Relaxed structures: V15Al

One point defect at a time was put into V15Al: V vacancy (site 2 of 4); B interstitial. The perfect cell has 32 atoms. Its lattice was held, and the atoms relaxed.

V15Al (Pm-3m), relaxed in r2SCAN:
{"group": "Pm-3m", "cell": {"a": 5.984}, "sites": [["Al", "1b", 0.5, 0.5, 0.5], ["V", "1a", 0, 0, 0], ["V", "3c", 0, 0.5, 0.5], ["V", "3d", 0, 0, 0.5], ["V", "8g", 0.244, 0.244, 0.244]]}

V15Al (Pm-3m), relaxed in PBEsol:
{"group": "Pm-3m", "cell": {"a": 5.937}, "sites": [["Al", "1b", 0.5, 0.5, 0.5], ["V", "1a", 0, 0, 0], ["V", "3c", 0, 0.5, 0.5], ["V", "3d", 0, 0, 0.5], ["V", "8g", 0.2442, 0.2442, 0.2442]]}

A neutral V vacancy (site 2 of 4) in V15Al (Pm-3m), 32-atom cell, relaxed in r2SCAN:
{"group": "I4/mmm", "cell": {"a": 8.463, "c": 11.968}, "sites": [["Al", "4e", 0, 0, 0.2632], ["V", "2b", 0, 0, 0.5], ["V", "4c", 0, 0.5, 0], ["V", "4d", 0, 0.5, 0.25], ["V", "8f", 0.25, 0.25, 0.25], ["V", "8h", 0.2433, 0.2433, 0.5], ["V", "16n", 0, 0.2377, 0.1168], ["V", "16n", 0, 0.2634, 0.3762]]}

A neutral V vacancy (site 2 of 4) in V15Al (Pm-3m), 32-atom cell, relaxed in PBEsol:
{"group": "I4/mmm", "cell": {"a": 8.396, "c": 11.873}, "sites": [["Al", "4e", 0, 0, 0.2634], ["V", "2b", 0, 0, 0.5], ["V", "4c", 0, 0.5, 0], ["V", "4d", 0, 0.5, 0.25], ["V", "8f", 0.25, 0.25, 0.25], ["V", "8h", 0.2447, 0.2447, 0.5], ["V", "16n", 0, 0.2383, 0.1176], ["V", "16n", 0, 0.2638, 0.3765]]}

A neutral B interstitial in V15Al (Pm-3m), 32-atom cell, relaxed in r2SCAN:
{"group": "Imm2", "cell": {"a": 8.463, "b": 11.968, "c": 8.463}, "sites": [["Al", "4d", 0, 0.2578, 0.5043], ["B", "2a", 0, 0, 0.2479], ["V", "2a", 0, 0, 0.4928], ["V", "2a", 0, 0, 0.9992], ["V", "2b", 0, 0.5, 0.5057], ["V", "2b", 0, 0.5, 0.9956], ["V", "4c", 0.2452, 0, 0.7483], ["V", "4c", 0.2478, 0, 0.2475], ["V", "4d", 0, 0.1242, 0.7476], ["V", "4d", 0, 0.1644, 0.2345], ["V", "4d", 0, 0.2591, 0.9876], ["V", "4d", 0, 0.3763, 0.7582], ["V", "4d", 0, 0.3872, 0.2472], ["V", "8e", 0.2414, 0.1204, 0.9999], ["V", "8e", 0.2434, 0.2425, 0.746], ["V", "8e", 0.2497, 0.1226, 0.4918]]}

A neutral B interstitial in V15Al (Pm-3m), 32-atom cell, relaxed in PBEsol:
{"group": "Imm2", "cell": {"a": 8.396, "b": 11.873, "c": 8.396}, "sites": [["Al", "4d", 0, 0.2575, 0.5048], ["B", "2a", 0, 0, 0.2486], ["V", "2a", 0, 0, 0.4943], ["V", "2a", 0, 0, 0.9992], ["V", "2b", 0, 0.5, 0.5051], ["V", "2b", 0, 0.5, 0.9957], ["V", "4c", 0.2446, 0, 0.7481], ["V", "4c", 0.2483, 0, 0.2474], ["V", "4d", 0, 0.1241, 0.7478], ["V", "4d", 0, 0.1649, 0.2347], ["V", "4d", 0, 0.2591, 0.9884], ["V", "4d", 0, 0.3767, 0.7578], ["V", "4d", 0, 0.3869, 0.2466], ["V", "8e", 0.2413, 0.1206, 0.9995], ["V", "8e", 0.2435, 0.2429, 0.7455], ["V", "8e", 0.2496, 0.1224, 0.4921]]}
